Relaxed structures from a DFT study of atomic H adsorbed on Ir(211) precovered with 14.6 F per nm²

They can include metastable forms and reference structures, such as a clean host or a free molecule. Learned potentials proposed many of the starting structures, and made any amorphous part.

A slab (F16HIr72), relaxed in rev-vdW-DF2 with the first 36 atoms held:
89
Lattice="10.5678 0 0 -2.1136 10.3543 0 0 0 22.5" pbc="T T F"
Ir 9.511 0.863 6
Ir 7.397 2.589 6
Ir 5.284 4.314 6
Ir 3.17 6.04 6
Ir 1.057 7.766 6
Ir -1.057 9.492 6
Ir 3.523 0 6.788
Ir 1.409 1.726 6.788
Ir -0.705 3.451 6.788
Ir 7.75 5.177 6.788
Ir 5.636 6.903 6.788
Ir 3.523 8.629 6.788
Ir 5.988 0.863 7.575
Ir 3.875 2.589 7.575
Ir 1.761 4.314 7.575
Ir -0.352 6.04 7.575
Ir 8.102 7.766 7.575
Ir 5.988 9.492 7.575
Ir 0 0 8.363
Ir 8.454 1.726 8.363
Ir 6.341 3.451 8.363
Ir 4.227 5.177 8.363
Ir 2.114 6.903 8.363
Ir 0 8.629 8.363
Ir 2.466 0.863 9.151
Ir 0.352 2.589 9.151
Ir 8.806 4.314 9.151
Ir 6.693 6.04 9.151
Ir 4.579 7.766 9.151
Ir 2.466 9.492 9.151
Ir 7.045 0 9.938
Ir 4.932 1.726 9.938
Ir 2.818 3.451 9.938
Ir 0.705 5.177 9.938
Ir -1.409 6.903 9.938
Ir 7.045 8.629 9.938
Ir 9.488 0.86 10.703
Ir 7.376 2.57 10.732
Ir 5.268 4.295 10.731
Ir 3.157 6.014 10.732
Ir 1.057 7.742 10.706
Ir -1.063 9.483 10.682
Ir 1.392 1.7 11.503
Ir 9.858 3.439 11.502
Ir 7.741 5.167 11.508
Ir 5.629 6.894 11.505
Ir 3.51 8.618 11.507
Ir 1.387 10.329 11.506
Ir 3.86 2.565 12.344
Ir 1.775 4.297 12.35
Ir -0.344 6.04 12.316
Ir 8.106 7.772 12.326
Ir 5.982 9.502 12.32
Ir 5.972 0.867 12.352
Ir 0 0 13.038
Ir 8.486 1.789 13.048
Ir 2.151 6.948 13.049
Ir -0.017 8.603 13.014
Ir 6.375 3.504 13.051
Ir 4.282 5.225 13.057
Ir 2.438 0.816 13.81
Ir 0.367 2.572 13.804
Ir 8.839 4.346 13.791
Ir 6.725 6.085 13.798
Ir 4.604 7.795 13.798
Ir 2.435 9.492 13.807
Ir 4.808 1.604 14.622
Ir 2.733 3.301 14.626
Ir 0.633 5.094 14.603
Ir -1.336 6.955 14.592
Ir 7.074 8.699 14.569
Ir 4.849 10.253 14.616
H 8.177 10.155 14.733
F 8.203 1.483 15.097
F 6.097 3.179 15.089
F 4.018 4.875 15.093
F 1.949 6.603 15.103
F 1.987 0.262 15.604
F 0.002 2.086 15.63
F 8.494 3.98 15.64
F 4.301 7.369 15.641
F 2.02 9.036 15.626
F 6.485 5.76 15.672
F 8.369 8.033 16.117
F 5.859 0.685 16.2
F 3.711 2.385 16.238
F 1.613 4.161 16.191
F -0.427 6.074 16.198
F 5.969 9.385 16.199

A slab (F16HIr72), relaxed in rev-vdW-DF2 with the first 36 atoms held:
89
Lattice="10.5678 0 0 -2.1136 10.3543 0 0 0 22.5" pbc="T T F"
Ir 9.511 0.863 6
Ir 7.397 2.589 6
Ir 5.284 4.314 6
Ir 3.17 6.04 6
Ir 1.057 7.766 6
Ir -1.057 9.492 6
Ir 3.523 0 6.788
Ir 1.409 1.726 6.788
Ir -0.705 3.451 6.788
Ir 7.75 5.177 6.788
Ir 5.636 6.903 6.788
Ir 3.523 8.629 6.788
Ir 5.988 0.863 7.575
Ir 3.875 2.589 7.575
Ir 1.761 4.314 7.575
Ir -0.352 6.04 7.575
Ir 8.102 7.766 7.575
Ir 5.988 9.492 7.575
Ir 0 0 8.363
Ir 8.454 1.726 8.363
Ir 6.341 3.451 8.363
Ir 4.227 5.177 8.363
Ir 2.114 6.903 8.363
Ir 0 8.629 8.363
Ir 2.466 0.863 9.151
Ir 0.352 2.589 9.151
Ir 8.806 4.314 9.151
Ir 6.693 6.04 9.151
Ir 4.579 7.766 9.151
Ir 2.466 9.492 9.151
Ir 7.045 0 9.938
Ir 4.932 1.726 9.938
Ir 2.818 3.451 9.938
Ir 0.705 5.177 9.938
Ir -1.409 6.903 9.938
Ir 7.045 8.629 9.938
Ir 9.491 0.856 10.707
Ir 7.373 2.562 10.732
Ir 5.265 4.296 10.733
Ir 3.156 6.013 10.729
Ir 1.042 7.744 10.724
Ir -1.064 9.471 10.703
Ir 1.382 1.703 11.506
Ir 9.853 3.441 11.505
Ir 7.746 5.168 11.502
Ir 5.628 6.885 11.51
Ir 3.526 8.607 11.471
Ir 1.382 10.352 11.473
Ir 5.999 0.892 12.329
Ir 3.869 2.577 12.35
Ir 1.755 4.297 12.336
Ir -0.339 6.041 12.338
Ir 8.096 7.768 12.32
Ir 5.986 9.498 12.336
Ir 8.492 1.776 13.041
Ir 6.38 3.513 13.049
Ir 2.157 6.955 13.05
Ir 0.041 8.667 13.039
Ir 4.257 5.22 13.051
Ir -2.112 10.351 13.054
Ir 2.471 9.501 13.735
Ir 2.451 0.855 13.805
Ir 0.358 2.578 13.81
Ir 8.831 4.343 13.8
Ir 6.718 6.07 13.803
Ir 4.587 7.792 13.797
Ir 4.818 1.564 14.617
Ir 2.726 3.338 14.613
Ir 0.644 5.075 14.616
Ir 9.099 6.85 14.606
Ir 7.073 8.651 14.575
Ir 4.812 10.243 14.608
H 8.213 10.061 14.759
F 8.181 1.471 15.08
F 6.094 3.148 15.077
F 4.004 4.901 15.096
F 1.894 6.679 15.115
F -0.109 8.352 15.118
F 2.056 0.407 15.642
F -0.01 2.091 15.633
F 8.466 3.913 15.63
F 6.379 5.675 15.645
F 4.257 7.399 15.652
F 5.814 0.63 16.238
F 3.744 2.416 16.202
F 1.639 4.169 16.217
F -0.471 5.913 16.191
F 8.064 7.751 16.198
F 5.96 9.428 16.172

A slab (F16HIr72), relaxed in rev-vdW-DF2 with the first 36 atoms held:
89
Lattice="10.5678 0 0 -2.1136 10.3543 0 0 0 22.5" pbc="T T F"
Ir 9.511 0.863 6
Ir 7.397 2.589 6
Ir 5.284 4.314 6
Ir 3.17 6.04 6
Ir 1.057 7.766 6
Ir -1.057 9.492 6
Ir 3.523 0 6.788
Ir 1.409 1.726 6.788
Ir -0.705 3.451 6.788
Ir 7.75 5.177 6.788
Ir 5.636 6.903 6.788
Ir 3.523 8.629 6.788
Ir 5.988 0.863 7.575
Ir 3.875 2.589 7.575
Ir 1.761 4.314 7.575
Ir -0.352 6.04 7.575
Ir 8.102 7.766 7.575
Ir 5.988 9.492 7.575
Ir 0 0 8.363
Ir 8.454 1.726 8.363
Ir 6.341 3.451 8.363
Ir 4.227 5.177 8.363
Ir 2.114 6.903 8.363
Ir 0 8.629 8.363
Ir 2.466 0.863 9.151
Ir 0.352 2.589 9.151
Ir 8.806 4.314 9.151
Ir 6.693 6.04 9.151
Ir 4.579 7.766 9.151
Ir 2.466 9.492 9.151
Ir 7.045 0 9.938
Ir 4.932 1.726 9.938
Ir 2.818 3.451 9.938
Ir 0.705 5.177 9.938
Ir -1.409 6.903 9.938
Ir 7.045 8.629 9.938
Ir 9.497 0.852 10.721
Ir 7.379 2.57 10.73
Ir 5.267 4.289 10.732
Ir 3.159 6.019 10.727
Ir 1.053 7.742 10.708
Ir -1.077 9.485 10.708
Ir 1.401 1.711 11.507
Ir 9.859 3.444 11.499
Ir 7.738 5.162 11.512
Ir 5.639 6.88 11.476
Ir 3.492 8.625 11.481
Ir 1.385 10.326 11.51
Ir 3.87 2.568 12.34
Ir 1.779 4.311 12.341
Ir -0.358 6.044 12.319
Ir 8.097 7.771 12.332
Ir 5.999 9.529 12.322
Ir 5.98 0.845 12.35
Ir 0.036 0.037 13.043
Ir 8.491 1.79 13.05
Ir 6.372 3.491 13.047
Ir 2.144 6.942 13.044
Ir -0.02 8.601 13.026
Ir 4.278 5.227 13.055
Ir 2.467 0.835 13.808
Ir 0.376 2.612 13.798
Ir 8.838 4.345 13.794
Ir 6.701 6.075 13.797
Ir 4.589 7.781 13.759
Ir 2.439 9.476 13.81
Ir 4.833 1.602 14.615
Ir 2.752 3.328 14.621
Ir 0.646 5.125 14.599
Ir -1.37 6.943 14.592
Ir 6.952 8.538 14.607
Ir 4.811 10.21 14.631
F 8.198 1.437 15.08
F 6.116 3.168 15.091
F 4.018 4.906 15.117
F 1.995 6.606 15.124
F 8.172 10.132 15.089
H 4.266 7.357 15.266
F 2.092 0.341 15.626
F 0.007 2.196 15.631
F 8.507 3.979 15.646
F 2.017 9.027 15.636
F 6.42 5.677 15.659
F 5.848 0.683 16.218
F 3.738 2.422 16.224
F 1.63 4.184 16.189
F -0.373 6.113 16.191
F 8.16 7.75 16.174
F 5.839 9.274 16.233

A slab (F16HIr72), relaxed in rev-vdW-DF2 with the first 36 atoms held:
89
Lattice="10.5678 0 0 -2.1136 10.3543 0 0 0 22.5" pbc="T T F"
Ir 9.511 0.863 6
Ir 7.397 2.589 6
Ir 5.284 4.314 6
Ir 3.17 6.04 6
Ir 1.057 7.766 6
Ir -1.057 9.492 6
Ir 3.523 0 6.788
Ir 1.409 1.726 6.788
Ir -0.705 3.451 6.788
Ir 7.75 5.177 6.788
Ir 5.636 6.903 6.788
Ir 3.523 8.629 6.788
Ir 5.988 0.863 7.575
Ir 3.875 2.589 7.575
Ir 1.761 4.314 7.575
Ir -0.352 6.04 7.575
Ir 8.102 7.766 7.575
Ir 5.988 9.492 7.575
Ir 0 0 8.363
Ir 8.454 1.726 8.363
Ir 6.341 3.451 8.363
Ir 4.227 5.177 8.363
Ir 2.114 6.903 8.363
Ir 0 8.629 8.363
Ir 2.466 0.863 9.151
Ir 0.352 2.589 9.151
Ir 8.806 4.314 9.151
Ir 6.693 6.04 9.151
Ir 4.579 7.766 9.151
Ir 2.466 9.492 9.151
Ir 7.045 0 9.938
Ir 4.932 1.726 9.938
Ir 2.818 3.451 9.938
Ir 0.705 5.177 9.938
Ir -1.409 6.903 9.938
Ir 7.045 8.629 9.938
Ir 9.491 0.857 10.705
Ir 7.38 2.568 10.732
Ir 5.269 4.291 10.732
Ir 3.17 6.017 10.707
Ir 1.037 7.758 10.707
Ir -1.063 9.473 10.705
Ir 1.393 1.703 11.501
Ir 9.853 3.434 11.509
Ir 7.746 5.173 11.499
Ir 5.621 6.889 11.51
Ir 3.503 8.606 11.505
Ir 1.397 10.339 11.511
Ir 5.982 0.86 12.347
Ir 3.881 2.578 12.344
Ir 1.755 4.306 12.323
Ir -0.334 6.04 12.327
Ir 8.096 7.784 12.328
Ir 5.977 9.484 12.328
Ir 8.486 1.767 13.043
Ir 4.256 5.221 13.047
Ir 2.107 6.882 13.033
Ir 0.039 8.663 13.038
Ir 0.002 0.021 13.067
Ir 6.398 3.51 13.056
Ir 2.457 0.872 13.805
Ir 0.373 2.585 13.797
Ir 8.839 4.354 13.793
Ir 6.716 6.077 13.796
Ir 4.558 7.769 13.803
Ir 2.476 9.467 13.806
Ir 4.834 1.594 14.626
Ir 2.743 3.378 14.6
Ir 0.753 5.204 14.595
Ir 9.108 6.848 14.595
Ir 7.046 8.662 14.578
Ir 4.862 10.243 14.612
H 8.195 10.056 14.767
F 8.23 1.471 15.096
F 6.121 3.162 15.09
F 4.058 4.892 15.101
F -0.224 8.411 15.101
F 2.043 0.451 15.635
F 0.033 2.193 15.646
F 8.549 3.959 15.646
F 6.393 5.679 15.64
F 4.206 7.338 15.638
F 2.124 8.962 15.625
F 5.864 0.688 16.207
F 3.731 2.442 16.198
F 1.712 4.354 16.199
F -0.295 6.03 16.168
F 8.048 7.712 16.178
F 5.944 9.395 16.206

A slab (F16Ir72), relaxed in rev-vdW-DF2 with the first 36 atoms held:
88
Lattice="10.5678 0 0 -2.1136 10.3543 0 0 0 22.5" pbc="T T F"
Ir 9.511 0.863 6
Ir 7.397 2.589 6
Ir 5.284 4.314 6
Ir 3.17 6.04 6
Ir 1.057 7.766 6
Ir -1.057 9.492 6
Ir 3.523 0 6.788
Ir 1.409 1.726 6.788
Ir -0.705 3.451 6.788
Ir 7.75 5.177 6.788
Ir 5.636 6.903 6.788
Ir 3.523 8.629 6.788
Ir 5.988 0.863 7.575
Ir 3.875 2.589 7.575
Ir 1.761 4.314 7.575
Ir -0.352 6.04 7.575
Ir 8.102 7.766 7.575
Ir 5.988 9.492 7.575
Ir 0 0 8.363
Ir 8.454 1.726 8.363
Ir 6.341 3.451 8.363
Ir 4.227 5.177 8.363
Ir 2.114 6.903 8.363
Ir 0 8.629 8.363
Ir 2.466 0.863 9.151
Ir 0.352 2.589 9.151
Ir 8.806 4.314 9.151
Ir 6.693 6.04 9.151
Ir 4.579 7.766 9.151
Ir 2.466 9.492 9.151
Ir 7.045 0 9.938
Ir 4.932 1.726 9.938
Ir 2.818 3.451 9.938
Ir 0.705 5.177 9.938
Ir -1.409 6.903 9.938
Ir 7.045 8.629 9.938
Ir 9.488 0.86 10.703
Ir 7.375 2.57 10.732
Ir 5.269 4.295 10.729
Ir 3.157 6.014 10.732
Ir 1.059 7.742 10.703
Ir -1.064 9.483 10.682
Ir 1.392 1.699 11.504
Ir 9.856 3.435 11.505
Ir 7.743 5.168 11.505
Ir 5.63 6.894 11.505
Ir 3.508 8.618 11.505
Ir 1.387 10.332 11.504
Ir 3.857 2.566 12.347
Ir -0.341 6.035 12.301
Ir 8.108 7.773 12.329
Ir 5.982 9.501 12.301
Ir 5.966 0.873 12.353
Ir 1.776 4.294 12.353
Ir -0.018 8.608 13.008
Ir 8.438 10.332 13.007
Ir 8.49 1.776 13.051
Ir 6.378 3.513 13.054
Ir 4.281 5.226 13.054
Ir 2.156 6.947 13.051
Ir 2.425 0.812 13.808
Ir 0.361 2.555 13.804
Ir 8.84 4.351 13.791
Ir 6.732 6.087 13.795
Ir 4.609 7.806 13.791
Ir 2.432 9.493 13.804
Ir 4.8 1.6 14.63
Ir 2.722 3.297 14.63
Ir 0.625 5.09 14.605
Ir -1.302 6.942 14.581
Ir 7.063 8.74 14.58
Ir 4.863 10.259 14.605
F 8.194 1.496 15.106
F 6.088 3.181 15.089
F 4.013 4.875 15.089
F 1.941 6.601 15.106
F 1.975 0.261 15.598
F -0.004 2.063 15.624
F 8.486 3.978 15.637
F 4.314 7.384 15.637
F 2.022 9.037 15.624
F 6.507 5.812 15.681
F 8.612 8.389 15.92
F 5.866 0.675 16.192
F 3.707 2.383 16.241
F 1.602 4.156 16.193
F -0.492 6.081 16.226
F 6.056 9.362 16.225
